Relaxed point defects in Ti2Si (I4/mcm)

Each is one defect in a periodic cell, named by the atoms that it adds and removes. Nearby atoms may have rearranged, and its site needn't be the most stable one. Unless it was free, the lattice is the bulk crystal's, which may come from another functional.

Y in place of one Ti atom (Si16Ti31Y), relaxed in r2SCAN:
48
Lattice="0 0 9.8385 6.134 -6.134 -4.9193 6.134 6.134 4.9193" pbc="T T T"
Ti 7.089 -4.041 -2.392
Ti 5.188 -4.013 0
Ti 7.08 -2.121 0
Ti 4.017 -0.945 0
Ti 10.16 -0.935 0
Si 0.016 0.007 1.233
Si 6.137 0.019 1.222
Ti 7.089 -4.041 2.392
Ti 5.16 -2.112 2.392
Ti 8.268 -0.933 2.436
Ti 2.12 -0.947 2.46
Ti 4.01 0.943 2.46
Ti 10.141 0.94 2.46
Ti 7.077 2.14 2.451
Si 3.074 -3.051 3.686
Si 6.103 0.059 3.658
Si 3.086 3.07 3.697
Si 9.189 3.061 3.693
Ti 5.116 -4.085 4.919
Y 6.981 -2.22 4.919
Ti 10.152 -0.951 4.919
Ti 3.978 -0.91 4.919
Ti 2.122 0.95 4.919
Ti 8.25 0.951 4.919
Ti 5.197 2.145 4.919
Ti 7.076 4.014 4.919
Si 3.086 3.07 6.142
Si 9.189 3.061 6.145
Si 3.074 -3.051 6.153
Si 6.103 0.059 6.18
Ti 5.16 -2.112 7.447
Ti 2.12 -0.947 7.379
Ti 8.268 -0.933 7.402
Ti 4.01 0.943 7.379
Ti 10.141 0.94 7.379
Ti 7.077 2.14 7.387
Ti 5.207 4.01 7.371
Si 0.016 0.007 8.605
Si 6.137 0.019 8.616
Si 3.126 3.036 8.578
Si 6.128 6.122 8.613
Ti 2.157 0.912 9.839
Ti 8.266 0.959 9.839
Ti 5.212 2.13 9.839
Ti 7.081 4.009 9.839
Si 3.126 3.036 11.099
Si 6.128 6.122 11.064
Ti 5.207 4.01 12.306

Y in place of one Si atom (Si15Ti32Y), relaxed in r2SCAN:
48
Lattice="0 0 9.8385 6.134 -6.134 -4.9193 6.134 6.134 4.9193" pbc="T T T"
Ti 7.133 -3.895 -2.318
Si 3.084 -3.059 -1.231
Ti 10.124 -0.968 -0.056
Ti 5.193 -3.994 0.005
Ti 7.096 -2.11 0.003
Ti 4.012 -0.948 0.012
Si 9.206 -3.06 1.232
Si 6.129 -0.001 1.232
Y 0.148 0.104 1.233
Ti 7.087 -3.997 2.47
Ti 5.169 -2.12 2.462
Ti 8.253 -0.936 2.46
Ti 4.01 0.948 2.458
Ti 10.094 0.964 2.538
Ti 7.091 2.105 2.466
Ti 2.212 -1.003 2.588
Si 9.203 -3.027 3.68
Si 6.127 -0.006 3.691
Si 3.107 3.072 3.703
Si 12.248 -0.017 3.817
Ti 5.135 -3.94 4.806
Ti 7.107 3.942 4.828
Ti 7.081 -2.126 4.923
Ti 4.016 -0.966 4.921
Ti 10.121 -0.938 4.944
Ti 2.138 0.952 4.911
Ti 8.24 0.956 4.915
Ti 5.198 2.119 4.925
Si 9.196 3.059 6.149
Si 0.002 0.001 6.151
Si 6.134 -0.004 6.151
Ti 5.189 -2.122 7.37
Ti 8.245 -0.959 7.386
Ti 2.139 -0.945 7.382
Ti 10.123 0.943 7.369
Ti 4.023 0.962 7.378
Ti 7.072 2.123 7.381
Ti 5.158 3.986 7.448
Si 12.247 -0.014 8.486
Si 6.13 -0.003 8.61
Si 9.179 3.037 8.612
Ti 2.243 1.001 9.696
Ti 8.256 0.935 9.838
Ti 5.175 2.114 9.837
Ti 7.08 3.99 9.846
Si 3.072 3.073 11.071
Si 9.195 3.059 11.071
Ti 5.198 3.987 12.278
